Relaxed structures: I41/amd WB(001) on Pmn21 Ag3PS4(010)

10 cells of WB(001) on 2 of Ag3PS4(010), with [010] along [001]; the film is strained by +3.9% and −3.2% in the plane and −0.1% along its normal. The learned potential PET-MAD placed the film on the substrate, for up to three pairs of terminations. DFT then relaxed up to 6 Å on each side of the interface, with the rest of the substrate held and the rest of the film rigid, and the same atoms of each slab alone.

The interface (48 Ag, 60 B, 16 P, 64 S and 60 W atoms), relaxed in r2SCAN+rVV10:
248
Lattice="6.4887 0 0 0 15.1142 0 0 0 51.84" pbc="T T F"
S 6.057 2.116 6.6
S 6.057 5.45 6.607
S 6.057 9.674 6.6
S 6.057 13.007 6.607
Ag 3.854 1.743 7.578
P 0.174 3.782 7.642
S 2.227 3.775 7.643
Ag 3.85 5.804 7.589
Ag 3.854 9.3 7.578
P 0.174 11.339 7.642
S 2.227 11.332 7.643
Ag 3.85 13.361 7.589
Ag 6.319 0.006 8.061
Ag 6.319 7.563 8.061
S 2.489 0 8.651
S 2.489 7.557 8.651
S 5.776 3.778 9.536
S 5.776 11.335 9.536
Ag 3.12 3.776 10.037
Ag 3.12 11.333 10.037
P 3.419 0 10.497
P 3.419 7.557 10.497
S 5.467 7.554 10.475
S 5.467 15.111 10.475
Ag 0.328 2.185 11.148
Ag 0.328 5.371 11.149
Ag 0.328 9.742 11.148
Ag 0.328 12.928 11.149
S 2.776 1.675 11.506
S 2.776 5.882 11.506
S 2.776 9.232 11.506
S 2.776 13.439 11.506
S 6.021 2.103 13.635
S 6.021 5.454 13.635
S 6.021 9.661 13.635
S 6.021 13.011 13.635
Ag 3.581 1.687 13.953
Ag 3.581 5.87 13.953
Ag 3.581 9.244 13.953
Ag 3.581 13.428 13.953
P 0.167 3.778 14.659
S 2.207 3.778 14.677
P 0.167 11.336 14.659
S 2.207 11.336 14.677
Ag 6.468 0 14.995
Ag 6.468 7.557 14.995
S 2.545 0 15.475
S 2.545 7.557 15.475
S 5.789 3.778 16.521
S 5.789 11.336 16.521
Ag 3.223 3.778 17.001
Ag 3.223 11.336 17.001
P 3.411 0 17.336
S 5.451 0 17.319
P 3.411 7.557 17.336
S 5.451 7.557 17.319
Ag 0.337 2.092 18.043
Ag 0.337 5.465 18.043
Ag 0.337 9.649 18.043
Ag 0.337 13.022 18.043
S 2.776 1.675 18.361
S 2.776 5.882 18.361
S 2.776 9.232 18.361
S 2.776 13.439 18.361
S 6.021 2.103 20.489
S 6.021 5.454 20.489
S 6.021 9.661 20.489
S 6.021 13.011 20.489
Ag 3.581 1.687 20.808
Ag 3.581 5.87 20.808
Ag 3.581 9.244 20.808
Ag 3.581 13.428 20.808
P 0.167 3.778 21.514
S 2.207 3.778 21.531
P 0.167 11.336 21.514
S 2.207 11.336 21.531
Ag 6.468 0 21.85
Ag 6.468 7.557 21.85
S 2.545 0 22.329
S 2.545 7.557 22.329
S 5.789 3.778 23.376
S 5.789 11.336 23.376
Ag 3.223 3.778 23.855
Ag 3.223 11.336 23.855
P 3.411 0 24.191
S 5.451 0 24.174
P 3.411 7.557 24.191
S 5.451 7.557 24.174
Ag 0.337 2.092 24.898
Ag 0.337 5.465 24.898
Ag 0.337 9.649 24.898
Ag 0.337 13.022 24.898
S 2.776 1.675 25.216
S 2.776 5.882 25.216
S 2.776 9.232 25.216
S 2.776 13.439 25.216
S 6.021 2.103 27.344
S 6.021 5.454 27.344
S 6.021 9.661 27.344
S 6.021 13.011 27.344
Ag 3.638 9.187 27.646
Ag 3.637 13.479 27.647
Ag 3.496 2.003 27.684
Ag 3.496 5.555 27.684
S 2.234 11.334 28.001
P 0.223 11.336 28.324
P 0.042 3.778 28.459
Ag 6.405 0.007 28.739
Ag 6.402 7.55 28.739
S 2.057 3.778 28.908
S 2.481 0.014 29.031
S 2.479 7.542 29.032
Ag 3.623 11.336 30.04
S 5.317 3.779 30.119
S 6.069 11.336 30.286
P 3.182 7.75 30.94
P 3.183 14.922 30.939
S 5.242 0.011 30.989
S 5.241 7.547 30.99
Ag 2.581 3.779 31.556
S 2.67 9.622 31.702
S 2.672 13.05 31.702
S 2.078 1.232 31.976
S 2.078 6.325 31.977
Ag 5.62 2.234 32.137
Ag 5.62 5.325 32.138
Ag 0.174 9.499 32.059
Ag 0.176 13.173 32.06
B 0.611 11.336 34.001
B 0.64 2.286 34.1
B 3.904 2.285 34.108
B 0.64 5.272 34.1
B 3.904 5.274 34.109
B 0.613 8.291 34.074
B 3.919 8.287 34.134
B 3.938 11.336 34.074
B 0.613 14.382 34.074
B 3.919 14.385 34.134
W 2.327 9.797 34.301
W 2.327 12.875 34.301
W 2.267 0.793 34.417
W 2.267 6.765 34.417
W 2.28 3.779 34.511
W 5.509 3.779 34.506
W 5.498 0.762 34.558
W 5.498 6.797 34.558
W 5.491 9.824 34.561
W 5.491 12.849 34.561
W 0.703 8.323 36.338
W 0.723 11.336 36.304
W 3.799 11.336 36.338
W 0.704 14.349 36.338
W 0.685 2.259 36.363
W 3.844 2.258 36.38
W 0.685 5.3 36.362
W 3.844 5.301 36.38
W 3.818 8.326 36.37
W 3.818 14.347 36.37
B 5.507 9.837 36.938
B 5.507 12.835 36.938
B 5.506 0.74 36.963
B 2.261 0.753 37.049
B 2.264 3.779 37.046
B 5.51 3.779 36.958
B 2.261 6.806 37.049
B 5.506 6.819 36.963
B 2.256 9.827 37.051
B 2.256 12.846 37.051
B 5.51 2.268 38.041
B 5.51 5.29 38.041
B 5.509 8.323 38.029
B 5.506 11.336 38.005
B 5.509 14.35 38.029
B 2.259 2.266 38.103
B 2.259 5.293 38.103
B 2.254 8.316 38.111
B 2.254 11.337 38.1
B 2.254 14.357 38.111
W 0.608 0.751 38.764
W 3.914 0.753 38.77
W 0.61 3.779 38.768
W 3.916 3.779 38.768
W 0.608 6.808 38.764
W 3.914 6.805 38.77
W 0.602 9.832 38.752
W 3.915 9.831 38.763
W 0.602 12.84 38.751
W 3.915 12.842 38.763
W 2.261 2.268 40.535
W 5.505 2.268 40.535
W 2.261 5.291 40.535
W 5.505 5.291 40.535
W 2.261 8.314 40.535
W 5.505 8.314 40.535
W 2.261 11.337 40.535
W 5.505 11.337 40.535
W 2.261 14.359 40.535
W 5.505 14.359 40.535
B 0.639 0.757 41.212
B 3.884 0.757 41.212
B 0.639 3.779 41.212
B 3.884 3.779 41.212
B 0.639 6.802 41.212
B 3.884 6.802 41.212
B 0.639 9.825 41.212
B 3.884 9.825 41.212
B 0.639 12.848 41.212
B 3.884 12.848 41.212
B 2.262 0.756 42.307
B 5.506 0.756 42.307
B 2.262 3.779 42.307
B 5.506 3.779 42.307
B 2.262 6.802 42.307
B 5.506 6.802 42.307
B 2.262 9.825 42.307
B 5.506 9.825 42.307
B 2.262 12.847 42.307
B 5.506 12.847 42.307
W 0.642 2.267 42.939
W 3.886 2.267 42.939
W 0.642 5.29 42.939
W 3.886 5.29 42.939
W 0.642 8.312 42.939
W 3.886 8.312 42.939
W 0.642 11.335 42.939
W 3.886 11.335 42.939
W 0.642 14.358 42.939
W 3.886 14.358 42.939
W 2.26 0.754 44.762
W 5.504 0.754 44.762
W 2.26 3.777 44.762
W 5.504 3.777 44.762
W 2.26 6.8 44.762
W 5.504 6.8 44.762
W 2.26 9.823 44.762
W 5.504 9.823 44.762
W 2.26 12.845 44.762
W 5.504 12.845 44.762
B 0.639 2.268 45.245
B 3.884 2.268 45.245
B 0.639 5.291 45.245
B 3.884 5.291 45.245
B 0.639 8.314 45.245
B 3.884 8.314 45.245
B 0.639 11.336 45.245
B 3.884 11.336 45.245
B 0.639 14.359 45.245
B 3.884 14.359 45.245

The strained slab of I41/amd WB(001) alone (60 B and 60 W atoms), relaxed in r2SCAN+rVV10:
120
Lattice="6.4887 0 0 0 15.1142 0 0 0 25.6" pbc="T T F"
B 0.627 2.269 7.24
B 3.872 2.269 7.24
B 0.627 5.292 7.24
B 3.872 5.292 7.24
B 0.627 8.314 7.24
B 3.872 8.314 7.24
B 0.627 11.337 7.24
B 3.872 11.337 7.24
B 0.627 14.36 7.24
B 3.872 14.36 7.24
W 2.249 0.757 7.682
W 5.494 0.757 7.682
W 2.249 3.78 7.682
W 5.494 3.78 7.682
W 2.249 6.803 7.681
W 5.494 6.803 7.682
W 2.249 9.826 7.682
W 5.494 9.826 7.681
W 2.249 12.849 7.681
W 5.494 12.849 7.682
W 0.627 2.269 9.509
W 3.872 2.269 9.509
W 0.628 5.292 9.509
W 3.871 5.292 9.509
W 0.627 8.314 9.509
W 3.872 8.314 9.509
W 0.627 11.337 9.509
W 3.872 11.337 9.509
W 0.628 14.36 9.509
W 3.871 14.36 9.509
B 2.249 0.758 10.158
B 5.494 0.757 10.158
B 2.249 3.78 10.158
B 5.494 3.781 10.158
B 2.249 6.803 10.158
B 5.494 6.802 10.159
B 2.249 9.826 10.159
B 5.494 9.826 10.157
B 2.249 12.848 10.158
B 5.494 12.849 10.159
B 2.249 2.269 11.23
B 5.494 2.269 11.23
B 2.249 5.291 11.229
B 5.494 5.293 11.23
B 2.249 8.317 11.23
B 5.494 8.312 11.229
B 2.249 11.335 11.23
B 5.494 11.34 11.23
B 2.249 14.361 11.229
B 5.494 14.359 11.23
W 0.627 0.757 11.911
W 3.872 0.757 11.911
W 0.627 3.78 11.911
W 3.872 3.78 11.911
W 0.63 6.803 11.911
W 3.869 6.803 11.911
W 0.623 9.826 11.911
W 3.876 9.826 11.911
W 0.63 12.848 11.911
W 3.869 12.848 11.911
W 2.249 2.269 13.686
W 5.494 2.269 13.686
W 2.249 5.292 13.686
W 5.494 5.292 13.686
W 2.249 8.314 13.686
W 5.494 8.314 13.686
W 2.249 11.337 13.686
W 5.494 11.337 13.686
W 2.249 14.36 13.686
W 5.494 14.36 13.686
B 0.627 0.757 14.363
B 3.872 0.757 14.363
B 0.627 3.78 14.363
B 3.872 3.78 14.363
B 0.627 6.803 14.363
B 3.872 6.803 14.363
B 0.627 9.826 14.363
B 3.872 9.826 14.363
B 0.627 12.849 14.363
B 3.872 12.849 14.363
B 2.25 0.757 15.458
B 5.495 0.757 15.458
B 2.25 3.78 15.458
B 5.495 3.78 15.458
B 2.25 6.802 15.458
B 5.495 6.802 15.458
B 2.25 9.825 15.458
B 5.495 9.825 15.458
B 2.25 12.848 15.458
B 5.495 12.848 15.458
W 0.63 2.268 16.09
W 3.874 2.268 16.09
W 0.63 5.29 16.09
W 3.874 5.29 16.09
W 0.63 8.313 16.09
W 3.874 8.313 16.09
W 0.63 11.336 16.09
W 3.874 11.336 16.09
W 0.63 14.359 16.09
W 3.874 14.359 16.09
W 2.248 0.755 17.913
W 5.493 0.755 17.913
W 2.248 3.778 17.913
W 5.493 3.778 17.913
W 2.248 6.801 17.913
W 5.493 6.801 17.913
W 2.248 9.823 17.913
W 5.493 9.823 17.913
W 2.248 12.846 17.913
W 5.493 12.846 17.913
B 0.628 2.269 18.396
B 3.872 2.269 18.396
B 0.628 5.291 18.396
B 3.872 5.291 18.396
B 0.628 8.314 18.396
B 3.872 8.314 18.396
B 0.628 11.337 18.396
B 3.872 11.337 18.396
B 0.628 14.36 18.396
B 3.872 14.36 18.396
